Relaxed crystal structures

In5P3S3 (Pmm2), relaxed in r2SCAN:
{"group": "Pmm2", "cell": {"a": 4.104, "b": 12.273, "c": 5.844}, "sites": [["In", "1a", 0, 0, 0], ["In", "2g", 0, 0.344, 0.0109], ["In", "2h", 0.5, 0.1708, 0.5048], ["P", "1c", 0.5, 0, 0.2563], ["P", "2g", 0, 0.1732, 0.7594], ["S", "1b", 0, 0.5, 0.763], ["S", "2h", 0.5, 0.3414, 0.2695]]}

In5P3S3 (Cm), relaxed in r2SCAN:
{"group": "Cm", "cell": {"a": 7.052, "b": 12.314, "c": 7.13, "beta": 109.79}, "sites": [["In", "4b", 0, 0.3421, 0], ["In", "4b", -0.0089, 0.166, 0.5166], ["In", "2a", 0.4972, 0, 0.5339], ["P", "4b", 0.1095, 0.3334, 0.3819], ["P", "2a", 0.6692, 0, 0.9029], ["S", "2a", 0.1142, 0, 0.3883], ["S", "4b", 0.1177, 0.1643, 0.8903]]}
